Relaxed structures from a DFT study of N2H4 adsorbed on bare cubic TaN(100), distorted

They can include metastable forms and reference structures, such as a clean host or a free molecule. Learned potentials proposed many of the starting structures, and made any amorphous part.

A slab (4 H, 50 N and 48 Ta atoms), relaxed in r2SCAN+rVV10 with the first 32 atoms held:
102
Lattice="12.4087 0 0 0 12.4087 0 0 0 22" pbc="T T F"
N 0 0 5
N 3.102 0 5
N 6.204 0 5
N 9.306 0 5
Ta 1.551 1.551 5
Ta 4.653 1.551 5
Ta 7.755 1.551 5
Ta 10.858 1.551 5
N 0 3.102 5
N 3.102 3.102 5
N 6.204 3.102 5
N 9.306 3.102 5
Ta 1.551 4.653 5
Ta 4.653 4.653 5
Ta 7.755 4.653 5
Ta 10.858 4.653 5
N 0 6.204 5
N 3.102 6.204 5
N 6.204 6.204 5
N 9.306 6.204 5
Ta 1.551 7.755 5
Ta 4.653 7.755 5
Ta 7.755 7.755 5
Ta 10.858 7.755 5
N 0 9.306 5
N 3.102 9.306 5
N 6.204 9.306 5
N 9.306 9.306 5
Ta 1.551 10.858 5
Ta 4.653 10.858 5
Ta 7.755 10.858 5
Ta 10.858 10.858 5
Ta 2.948 0.003 7.122
N 4.65 1.371 7.091
N 10.812 1.378 7.11
N 1.557 1.72 7.129
N 7.742 1.757 7.102
Ta 3.25 3.102 7.125
N 7.74 4.449 7.099
N 1.556 4.482 7.131
N 4.646 4.836 7.087
N 10.815 4.825 7.111
Ta 2.947 6.203 7.121
N 4.642 7.582 7.146
N 10.808 7.565 7.107
N 1.568 7.932 7.148
N 7.817 7.936 7.109
Ta 3.263 9.307 7.122
N 1.568 10.682 7.148
N 7.817 10.676 7.11
N 4.644 11.031 7.148
N 10.809 11.048 7.107
Ta 6.339 0.002 7.23
Ta 9.104 0.022 7.152
Ta 9.485 3.103 7.151
Ta 12.26 3.101 7.189
Ta 0.083 6.206 7.227
Ta 6.336 6.201 7.232
Ta 9.106 6.181 7.151
Ta 6.126 9.306 7.225
Ta 9.53 9.306 7.153
Ta 12.273 9.306 7.19
Ta 0.084 12.407 7.23
Ta 6.037 3.105 7.28
Ta 1.404 1.434 9.242
Ta 7.71 1.475 9.204
Ta 10.967 1.476 9.218
Ta 7.725 4.731 9.205
Ta 10.974 4.734 9.222
Ta 1.413 4.772 9.239
Ta 1.419 7.647 9.248
Ta 10.965 7.67 9.226
Ta 7.642 7.818 9.229
Ta 4.78 7.861 9.249
Ta 4.779 10.743 9.249
Ta 7.641 10.789 9.23
Ta 10.964 10.942 9.225
Ta 1.419 10.968 9.247
Ta 4.74 1.668 9.27
N 3.038 3.106 9.297
N 9.353 3.103 9.337
Ta 4.724 4.53 9.269
N 3.111 9.305 9.347
N 3.082 0.004 9.363
N 3.083 6.206 9.358
N 9.283 6.234 9.434
N 9.336 9.306 9.351
N 9.279 12.378 9.43
N 0.01 3.104 9.534
N 0.024 9.308 9.545
N 6.377 3.106 9.559
N 6.17 6.2 9.608
N 6.167 12.401 9.599
N 12.389 6.209 9.933
N 6.234 9.304 9.912
N 12.384 12.407 9.923
N 4.427 2.392 11.498
N 4.738 3.824 11.521
H 3.41 2.322 11.56
H 5.732 3.895 11.74
H 4.835 1.931 12.31
H 4.208 4.286 12.259

A slab (4 H, 50 N and 48 Ta atoms), relaxed in r2SCAN+rVV10 with the first 32 atoms held:
102
Lattice="12.4087 0 0 0 12.4087 0 0 0 22" pbc="T T F"
N 0 0 5
N 3.102 0 5
N 6.204 0 5
N 9.306 0 5
Ta 1.551 1.551 5
Ta 4.653 1.551 5
Ta 7.755 1.551 5
Ta 10.858 1.551 5
N 0 3.102 5
N 3.102 3.102 5
N 6.204 3.102 5
N 9.306 3.102 5
Ta 1.551 4.653 5
Ta 4.653 4.653 5
Ta 7.755 4.653 5
Ta 10.858 4.653 5
N 0 6.204 5
N 3.102 6.204 5
N 6.204 6.204 5
N 9.306 6.204 5
Ta 1.551 7.755 5
Ta 4.653 7.755 5
Ta 7.755 7.755 5
Ta 10.858 7.755 5
N 0 9.306 5
N 3.102 9.306 5
N 6.204 9.306 5
N 9.306 9.306 5
Ta 1.551 10.858 5
Ta 4.653 10.858 5
Ta 7.755 10.858 5
Ta 10.858 10.858 5
N 4.604 1.359 7.107
N 10.83 1.367 7.141
N 7.819 1.639 7.133
N 1.623 1.76 7.103
Ta 9.464 3.108 7.107
N 1.59 4.48 7.108
N 7.766 4.461 7.147
N 4.614 4.826 7.108
N 10.847 4.845 7.148
Ta 9.149 6.198 7.107
N 4.581 7.546 7.103
N 10.794 7.667 7.133
N 1.6 7.947 7.107
N 7.783 7.939 7.14
N 1.577 10.676 7.103
N 7.615 10.712 7.074
N 4.627 11.039 7.103
N 10.998 11.003 7.074
Ta 0.175 0.019 7.201
Ta 3.326 3.092 7.156
Ta 6.073 3.074 7.194
Ta 12.326 3.107 7.217
Ta 0.131 6.232 7.194
Ta 2.879 6.215 7.156
Ta 6.287 6.199 7.217
Ta 3.313 9.31 7.16
Ta 6.028 9.287 7.201
Ta 9.383 9.441 7.156
Ta 9.23 12.273 7.156
Ta 2.892 12.405 7.161
Ta 12.33 9.308 7.293
Ta 6.283 12.407 7.293
Ta 4.788 1.475 9.23
Ta 7.657 1.452 9.245
Ta 1.439 1.645 9.224
Ta 11.002 1.678 9.242
Ta 10.984 4.534 9.241
Ta 1.424 4.576 9.224
Ta 4.78 4.73 9.224
Ta 7.629 4.772 9.241
Ta 7.61 7.629 9.242
Ta 4.766 7.661 9.224
Ta 1.417 7.83 9.23
Ta 10.956 7.854 9.245
Ta 1.417 10.804 9.233
Ta 4.788 10.912 9.233
N 9.361 0.072 9.349
N 9.325 3.114 9.338
N 9.288 6.192 9.338
N 9.252 9.235 9.349
Ta 10.87 10.793 9.277
Ta 7.743 10.923 9.277
N 3.078 0.004 9.355
N 3.143 3.111 9.355
N 3.062 6.195 9.355
N 3.126 9.302 9.355
N 6.25 3.096 9.545
N 12.363 6.21 9.545
N 12.387 0.013 9.551
N 6.226 9.293 9.55
N 0.03 3.112 9.941
N 6.174 6.194 9.941
N 12.404 9.316 9.867
N 6.21 12.399 9.868
N 10.015 10.669 11.491
N 8.597 11.046 11.49
H 10.045 9.659 11.638
H 8.566 12.056 11.64
H 8.12 10.593 12.268
H 10.491 11.12 12.271

A slab (4 H, 50 N and 48 Ta atoms), relaxed in r2SCAN+rVV10 with the first 32 atoms held:
102
Lattice="12.4087 0 0 0 12.4087 0 0 0 22" pbc="T T F"
N 0 0 5
N 3.102 0 5
N 6.204 0 5
N 9.306 0 5
Ta 1.551 1.551 5
Ta 4.653 1.551 5
Ta 7.755 1.551 5
Ta 10.858 1.551 5
N 0 3.102 5
N 3.102 3.102 5
N 6.204 3.102 5
N 9.306 3.102 5
Ta 1.551 4.653 5
Ta 4.653 4.653 5
Ta 7.755 4.653 5
Ta 10.858 4.653 5
N 0 6.204 5
N 3.102 6.204 5
N 6.204 6.204 5
N 9.306 6.204 5
Ta 1.551 7.755 5
Ta 4.653 7.755 5
Ta 7.755 7.755 5
Ta 10.858 7.755 5
N 0 9.306 5
N 3.102 9.306 5
N 6.204 9.306 5
N 9.306 9.306 5
Ta 1.551 10.858 5
Ta 4.653 10.858 5
Ta 7.755 10.858 5
Ta 10.858 10.858 5
N 4.606 1.361 7.1
N 10.838 1.386 7.144
N 1.599 1.747 7.108
N 7.776 1.712 7.136
Ta 9.455 3.117 7.113
N 1.59 4.469 7.109
N 7.743 4.48 7.129
N 4.613 4.836 7.109
N 10.87 4.826 7.127
Ta 9.158 6.189 7.113
N 4.604 7.559 7.108
N 10.837 7.594 7.136
N 1.598 7.946 7.1
N 7.775 7.92 7.143
Ta 9.45 9.323 7.113
N 1.597 10.675 7.105
N 7.751 10.678 7.144
N 4.607 11.04 7.105
N 10.862 11.037 7.144
Ta 9.163 12.392 7.114
Ta 0.147 0.012 7.197
Ta 2.888 0.007 7.155
Ta 3.319 3.102 7.161
Ta 6.066 3.099 7.214
Ta 12.316 3.107 7.239
Ta 0.138 6.207 7.213
Ta 2.885 6.203 7.16
Ta 6.295 6.199 7.238
Ta 3.316 9.299 7.156
Ta 6.057 9.294 7.196
Ta 12.322 9.31 7.232
Ta 6.29 12.405 7.232
Ta 7.623 1.415 9.246
Ta 4.765 1.478 9.221
Ta 1.437 1.621 9.224
Ta 10.989 1.657 9.245
Ta 1.414 4.588 9.231
Ta 4.79 4.719 9.231
Ta 7.624 7.649 9.244
Ta 4.768 7.685 9.224
Ta 1.439 7.829 9.221
Ta 10.99 7.891 9.246
Ta 1.433 10.789 9.222
Ta 10.98 10.753 9.238
Ta 4.77 10.926 9.222
Ta 7.632 10.961 9.238
N 9.297 3.059 9.296
Ta 10.935 4.549 9.277
Ta 7.676 4.757 9.278
N 9.315 6.246 9.296
N 9.313 9.318 9.344
N 9.3 12.397 9.344
N 3.067 -0.001 9.366
N 3.135 3.106 9.359
N 3.069 6.2 9.359
N 3.136 9.307 9.365
N 12.38 0.002 9.558
N 6.246 3.09 9.568
N 12.366 6.217 9.567
N 6.232 9.305 9.557
N 0.035 3.091 9.911
N 6.169 6.216 9.914
N 0.033 9.315 9.906
N 6.171 12.4 9.906
H 8.524 3.48 11.549
N 8.592 4.497 11.477
N 10.022 4.804 11.476
H 10.096 5.82 11.553
H 10.472 4.38 12.286
H 8.143 4.915 12.291

A slab (4 H, 50 N and 48 Ta atoms), relaxed in r2SCAN+rVV10 with the first 32 atoms held:
102
Lattice="12.4087 0 0 0 12.4087 0 0 0 22" pbc="T T F"
N 0 0 5
N 3.102 0 5
N 6.204 0 5
N 9.306 0 5
Ta 1.551 1.551 5
Ta 4.653 1.551 5
Ta 7.755 1.551 5
Ta 10.858 1.551 5
N 0 3.102 5
N 3.102 3.102 5
N 6.204 3.102 5
N 9.306 3.102 5
Ta 1.551 4.653 5
Ta 4.653 4.653 5
Ta 7.755 4.653 5
Ta 10.858 4.653 5
N 0 6.204 5
N 3.102 6.204 5
N 6.204 6.204 5
N 9.306 6.204 5
Ta 1.551 7.755 5
Ta 4.653 7.755 5
Ta 7.755 7.755 5
Ta 10.858 7.755 5
N 0 9.306 5
N 3.102 9.306 5
N 6.204 9.306 5
N 9.306 9.306 5
Ta 1.551 10.858 5
Ta 4.653 10.858 5
Ta 7.755 10.858 5
Ta 10.858 10.858 5
Ta 2.883 0 7.143
N 4.611 1.36 7.092
N 10.85 1.387 7.141
N 1.579 1.744 7.08
N 7.771 1.723 7.143
Ta 9.452 3.11 7.113
N 1.596 4.46 7.109
N 7.758 4.482 7.141
N 4.6 4.836 7.107
N 10.848 4.832 7.143
Ta 9.161 6.202 7.118
N 4.599 7.569 7.107
N 10.847 7.578 7.145
N 1.596 7.945 7.113
N 7.76 7.923 7.14
Ta 9.45 9.3 7.112
N 1.58 10.662 7.071
N 7.767 10.682 7.144
N 4.61 11.046 7.095
N 10.853 11.02 7.134
Ta 9.17 12.406 7.114
Ta 3.31 3.094 7.172
Ta 6.053 3.103 7.192
Ta 12.325 3.098 7.243
Ta 0.153 6.203 7.193
Ta 2.878 6.202 7.166
Ta 6.282 6.202 7.229
Ta 3.309 9.312 7.171
Ta 6.053 9.302 7.193
Ta 12.326 9.314 7.247
Ta 0.15 12.405 7.228
Ta 6.297 12.407 7.23
Ta 7.635 1.441 9.233
Ta 4.783 1.498 9.213
Ta 1.428 4.552 9.235
Ta 10.979 4.554 9.242
Ta 4.778 4.73 9.228
Ta 7.634 4.764 9.239
Ta 7.636 7.641 9.238
Ta 4.779 7.676 9.227
Ta 1.423 7.863 9.237
Ta 10.985 7.86 9.243
Ta 10.955 10.714 9.249
Ta 4.778 10.908 9.212
Ta 7.632 10.963 9.235
Ta 1.435 1.555 9.272
Ta 10.96 1.697 9.25
N 3.073 6.204 9.35
Ta 1.462 10.861 9.268
N 3.109 12.407 9.314
N 9.278 12.407 9.342
N 3.14 3.093 9.381
N 9.302 3.115 9.355
N 9.304 6.204 9.356
N 3.142 9.309 9.378
N 9.302 9.294 9.353
N 12.277 0 9.491
N 12.395 6.205 9.544
N 6.24 3.107 9.557
N 6.24 9.298 9.559
N 0.004 3.105 9.929
N 6.184 6.203 9.919
N 0.006 9.325 9.932
N 6.172 12.407 9.867
N 1.706 0.723 11.494
N 1.423 11.69 11.509
H 2.715 0.813 11.616
H 0.426 11.593 11.704
H 1.246 1.175 12.284
H 1.939 11.248 12.268

A slab (4 H, 50 N and 48 Ta atoms), relaxed in rev-vdW-DF2 with the first 32 atoms held:
102
Lattice="12.4534 0 0 0 12.4534 0 0 0 22.0792" pbc="T T F"
N 0 0 5.018
N 3.113 0 5.018
N 6.226 0 5.018
N 9.339 0 5.018
Ta 1.557 1.557 5.018
Ta 4.67 1.557 5.018
Ta 7.783 1.557 5.018
Ta 10.897 1.557 5.018
N 0 3.113 5.018
N 3.113 3.113 5.018
N 6.226 3.113 5.018
N 9.339 3.113 5.018
Ta 1.557 4.67 5.018
Ta 4.67 4.67 5.018
Ta 7.783 4.67 5.018
Ta 10.897 4.67 5.018
N 0 6.226 5.018
N 3.113 6.226 5.018
N 6.226 6.226 5.018
N 9.339 6.226 5.018
Ta 1.557 7.783 5.018
Ta 4.67 7.783 5.018
Ta 7.783 7.783 5.018
Ta 10.897 7.783 5.018
N 0 9.339 5.018
N 3.113 9.339 5.018
N 6.226 9.339 5.018
N 9.339 9.339 5.018
Ta 1.557 10.897 5.018
Ta 4.67 10.897 5.018
Ta 7.783 10.897 5.018
Ta 10.897 10.897 5.018
N 4.673 1.38 7.108
N 10.871 1.386 7.148
N 7.784 1.74 7.148
N 7.782 4.489 7.145
N 4.67 4.848 7.106
N 10.875 4.841 7.149
N 10.875 7.607 7.147
N 10.873 11.072 7.147
Ta 2.969 0.004 7.175
Ta 9.17 0.003 7.182
N 1.569 1.723 7.154
Ta 3.267 3.112 7.167
Ta 9.506 3.115 7.173
Ta 12.325 3.112 7.226
N 1.568 4.502 7.156
Ta 2.969 6.223 7.174
Ta 9.172 6.223 7.181
N 4.662 7.616 7.165
N 1.571 7.954 7.171
N 7.812 7.964 7.156
Ta 3.265 9.341 7.165
Ta 9.526 9.339 7.176
Ta 12.33 9.339 7.228
N 1.571 10.727 7.17
N 7.813 10.715 7.157
N 4.664 11.065 7.165
Ta 6.351 0.003 7.266
Ta 6.082 3.117 7.276
Ta 0.102 6.227 7.256
Ta 6.349 6.222 7.269
Ta 6.122 9.34 7.26
Ta 0.101 12.452 7.258
Ta 1.436 1.464 9.281
Ta 7.743 1.477 9.264
Ta 10.976 1.514 9.26
Ta 4.742 1.643 9.303
N 3.053 3.114 9.349
Ta 4.725 4.576 9.304
Ta 7.754 4.748 9.267
Ta 10.98 4.715 9.262
Ta 1.445 4.764 9.277
Ta 1.455 7.704 9.284
Ta 10.976 7.741 9.265
Ta 4.762 7.84 9.278
Ta 7.706 7.775 9.275
Ta 4.76 10.831 9.278
Ta 7.706 10.899 9.275
Ta 10.976 10.938 9.266
Ta 1.456 10.979 9.283
N 3.105 0.004 9.437
N 9.381 3.113 9.397
N 3.106 6.227 9.434
N 3.114 9.339 9.406
N 9.368 9.339 9.412
N 6.364 3.115 9.55
N 9.328 6.247 9.493
N 9.325 12.431 9.49
N 0.006 3.115 9.583
N 0.018 9.341 9.598
N 6.196 6.218 9.668
N 6.268 9.337 9.733
N 6.194 12.449 9.66
N 12.424 6.234 9.826
N 12.42 12.447 9.822
N 4.466 2.381 11.521
N 4.758 3.83 11.544
H 3.443 2.292 11.636
H 5.756 3.92 11.789
H 4.926 1.918 12.318
H 4.2 4.287 12.278

A slab (4 H, 50 N and 48 Ta atoms), relaxed in vdW-DF2 with the first 32 atoms held:
102
Lattice="12.7711 0 0 0 12.7711 0 0 0 22.6424" pbc="T T F"
N 0 0 5.146
N 3.193 0 5.146
N 6.385 0 5.146
N 9.578 0 5.146
Ta 1.596 1.596 5.146
Ta 4.789 1.596 5.146
Ta 7.981 1.596 5.146
Ta 11.175 1.596 5.146
N 0 3.193 5.146
N 3.193 3.193 5.146
N 6.385 3.193 5.146
N 9.578 3.193 5.146
Ta 1.596 4.789 5.146
Ta 4.789 4.789 5.146
Ta 7.981 4.789 5.146
Ta 11.175 4.789 5.146
N 0 6.385 5.146
N 3.193 6.385 5.146
N 6.385 6.385 5.146
N 9.578 6.385 5.146
Ta 1.596 7.981 5.146
Ta 4.789 7.981 5.146
Ta 7.981 7.981 5.146
Ta 11.175 7.981 5.146
N 0 9.578 5.146
N 3.193 9.578 5.146
N 6.385 9.578 5.146
N 9.578 9.578 5.146
Ta 1.596 11.175 5.146
Ta 4.789 11.175 5.146
Ta 7.981 11.175 5.146
Ta 11.175 11.175 5.146
Ta 3.032 0 7.328
N 4.779 1.414 7.301
N 11.106 1.422 7.333
N 7.974 1.811 7.33
Ta 3.337 3.195 7.346
N 7.967 4.577 7.317
N 4.781 4.974 7.297
N 11.114 4.967 7.336
Ta 3.035 6.39 7.327
N 11.111 7.791 7.327
N 8.052 8.165 7.327
Ta 3.351 9.579 7.335
N 8.05 10.991 7.327
N 11.11 11.369 7.327
Ta 6.52 0.002 7.447
Ta 9.346 0.022 7.359
N 1.605 1.765 7.358
Ta 9.776 3.197 7.375
Ta 12.614 3.193 7.395
N 1.604 4.623 7.359
Ta 6.52 6.384 7.45
Ta 9.352 6.363 7.361
N 4.772 7.808 7.386
N 1.615 8.16 7.388
Ta 9.824 9.579 7.368
Ta 12.628 9.58 7.408
N 1.617 10.999 7.389
N 4.769 11.351 7.389
Ta 6.221 3.195 7.519
Ta 0.068 6.391 7.479
Ta 6.32 9.579 7.475
Ta 0.066 12.769 7.478
Ta 7.906 1.508 9.511
Ta 11.308 1.506 9.525
Ta 7.936 4.891 9.509
Ta 11.317 4.889 9.529
Ta 11.301 7.871 9.537
Ta 7.848 8.082 9.539
Ta 7.847 11.077 9.54
Ta 11.297 11.29 9.536
N 3.137 0.018 9.611
Ta 1.426 1.462 9.554
Ta 4.877 1.73 9.561
N 3.139 3.199 9.556
N 9.63 3.197 9.557
Ta 4.865 4.647 9.56
Ta 1.435 4.93 9.551
N 3.143 6.376 9.609
Ta 1.442 7.842 9.564
Ta 4.945 8.115 9.566
N 3.245 9.577 9.6
N 9.591 9.581 9.588
Ta 4.943 11.032 9.568
Ta 1.437 11.321 9.563
N 9.557 6.408 9.67
N 9.549 12.754 9.659
N 0.009 3.197 9.793
N 0.029 9.581 9.801
N 6.579 3.201 9.854
N 6.35 6.383 9.884
N 6.341 12.762 9.879
N 12.74 0.002 10.279
N 12.749 6.39 10.286
N 6.415 9.578 10.283
N 4.579 2.45 11.853
N 4.86 3.943 11.874
H 3.571 2.356 12.01
H 5.834 4.038 12.176
H 5.064 2.009 12.64
H 4.264 4.383 12.581

A slab (4 H, 50 N and 48 Ta atoms), relaxed in RPBE with the first 32 atoms held:
102
Lattice="12.5552 0 0 0 12.5552 0 0 0 22.2596" pbc="T T F"
N 0 0 5.059
N 3.139 0 5.059
N 6.277 0 5.059
N 9.416 0 5.059
Ta 1.569 1.569 5.059
Ta 4.708 1.569 5.059
Ta 7.846 1.569 5.059
Ta 10.986 1.569 5.059
N 0 3.139 5.059
N 3.139 3.139 5.059
N 6.277 3.139 5.059
N 9.416 3.139 5.059
Ta 1.569 4.708 5.059
Ta 4.708 4.708 5.059
Ta 7.846 4.708 5.059
Ta 10.986 4.708 5.059
N 0 6.277 5.059
N 3.139 6.277 5.059
N 6.277 6.277 5.059
N 9.416 6.277 5.059
Ta 1.569 7.846 5.059
Ta 4.708 7.846 5.059
Ta 7.846 7.846 5.059
Ta 10.986 7.846 5.059
N 0 9.416 5.059
N 3.139 9.416 5.059
N 6.277 9.416 5.059
N 9.416 9.416 5.059
Ta 1.569 10.986 5.059
Ta 4.708 10.986 5.059
Ta 7.846 10.986 5.059
Ta 10.986 10.986 5.059
Ta 2.989 0.005 7.219
Ta 9.23 0.011 7.242
N 4.705 1.39 7.175
N 10.944 1.401 7.198
N 1.58 1.74 7.214
N 7.839 1.762 7.195
Ta 3.286 3.138 7.221
Ta 9.586 3.14 7.239
N 1.579 4.536 7.214
N 7.837 4.517 7.193
N 4.704 4.888 7.175
N 10.947 4.876 7.199
Ta 2.989 6.273 7.219
Ta 9.231 6.266 7.241
N 4.693 7.675 7.226
N 10.945 7.665 7.195
N 1.589 8.021 7.23
N 7.899 8.03 7.2
Ta 3.294 9.416 7.217
Ta 9.624 9.416 7.245
N 1.589 10.811 7.229
N 7.898 10.802 7.201
N 4.694 11.158 7.228
N 10.945 11.167 7.195
Ta 6.4 0 7.309
Ta 6.123 3.141 7.347
Ta 12.419 3.138 7.272
Ta 0.082 6.278 7.29
Ta 6.398 6.275 7.311
Ta 6.196 9.415 7.29
Ta 12.43 9.416 7.275
Ta 0.083 12.554 7.293
Ta 1.419 1.454 9.345
Ta 7.801 1.489 9.317
Ta 11.085 1.496 9.326
Ta 1.427 4.824 9.34
Ta 7.811 4.788 9.321
Ta 11.091 4.785 9.329
Ta 1.435 7.74 9.349
Ta 11.083 7.764 9.334
Ta 4.833 7.941 9.347
Ta 7.747 7.89 9.335
Ta 4.832 10.881 9.347
Ta 7.746 10.936 9.336
Ta 1.436 11.093 9.348
Ta 11.082 11.066 9.334
Ta 4.793 1.674 9.376
N 3.083 3.142 9.421
Ta 4.777 4.595 9.378
N 3.111 0.002 9.495
N 9.465 3.139 9.466
N 3.113 6.279 9.492
N 3.158 9.414 9.476
N 9.448 9.416 9.487
N 9.39 6.302 9.576
N 9.387 12.529 9.573
N 0.001 3.14 9.656
N 6.436 3.139 9.66
N 6.25 6.275 9.74
N 0.015 9.416 9.666
N 6.247 12.545 9.731
N 12.531 6.282 10.029
N 6.315 9.413 9.974
N 12.526 12.551 10.021
N 4.49 2.409 11.669
N 4.8 3.856 11.694
H 3.468 2.337 11.75
H 5.797 3.93 11.923
H 4.266 4.314 12.443
H 4.908 1.946 12.486

A slab (48 N and 48 Ta atoms), relaxed in vdW-DF2 with the first 32 atoms held:
96
Lattice="12.7711 0 0 0 12.7711 0 0 0 22.6424" pbc="T T F"
N 0 0 5.146
N 3.193 0 5.146
N 6.385 0 5.146
N 9.578 0 5.146
Ta 1.596 1.596 5.146
Ta 4.789 1.596 5.146
Ta 7.981 1.596 5.146
Ta 11.175 1.596 5.146
N 0 3.193 5.146
N 3.193 3.193 5.146
N 6.385 3.193 5.146
N 9.578 3.193 5.146
Ta 1.596 4.789 5.146
Ta 4.789 4.789 5.146
Ta 7.981 4.789 5.146
Ta 11.175 4.789 5.146
N 0 6.385 5.146
N 3.193 6.385 5.146
N 6.385 6.385 5.146
N 9.578 6.385 5.146
Ta 1.596 7.981 5.146
Ta 4.789 7.981 5.146
Ta 7.981 7.981 5.146
Ta 11.175 7.981 5.146
N 0 9.578 5.146
N 3.193 9.578 5.146
N 6.385 9.578 5.146
N 9.578 9.578 5.146
Ta 1.596 11.175 5.146
Ta 4.789 11.175 5.146
Ta 7.981 11.175 5.146
Ta 11.175 11.175 5.146
Ta 3.114 0.121 7.33
N 11.123 1.429 7.331
N 8.031 1.763 7.331
Ta 3.271 3.071 7.33
N 8.042 4.58 7.323
N 11.111 4.993 7.324
Ta 3.124 6.521 7.335
N 11.123 7.811 7.33
N 8.033 8.151 7.329
Ta 3.261 9.441 7.335
N 8.044 10.97 7.324
N 11.113 11.384 7.323
N 4.87 1.429 7.39
N 1.515 1.764 7.39
Ta 9.819 3.205 7.378
Ta 12.589 3.224 7.407
N 1.651 4.695 7.355
N 4.738 4.894 7.355
Ta 6.571 6.354 7.407
Ta 9.337 6.372 7.378
N 4.888 7.824 7.383
N 1.497 8.139 7.383
Ta 9.819 9.592 7.378
Ta 12.585 9.609 7.406
N 1.647 11.069 7.355
N 4.733 11.268 7.355
Ta 6.566 12.739 7.407
Ta 9.337 12.758 7.378
Ta 0.052 0.018 7.507
Ta 6.333 3.174 7.507
Ta 0.048 6.399 7.512
Ta 6.337 9.564 7.511
Ta 4.934 4.631 9.543
Ta 7.832 4.66 9.545
Ta 1.454 4.948 9.544
Ta 11.326 4.92 9.548
Ta 11.318 7.884 9.55
Ta 7.838 8.08 9.55
Ta 4.931 11.016 9.544
Ta 7.83 11.043 9.547
Ta 1.451 11.332 9.543
Ta 11.324 11.304 9.544
N 3.156 0.003 9.601
N 9.569 0.006 9.59
Ta 1.449 1.458 9.577
Ta 11.319 1.495 9.55
Ta 4.936 1.734 9.576
Ta 7.837 1.697 9.55
N 3.229 3.189 9.6
N 9.587 3.186 9.59
N 3.163 6.388 9.602
N 9.568 6.388 9.592
Ta 1.451 7.848 9.574
Ta 4.934 8.116 9.574
N 3.222 9.575 9.602
N 9.588 9.576 9.592
N 0.037 3.211 9.791
N 6.351 6.368 9.792
N 0.034 9.595 9.791
N 6.348 12.752 9.791
N 12.751 0.008 10.297
N 6.405 3.184 10.296
N 12.752 6.396 10.295
N 6.404 9.567 10.295
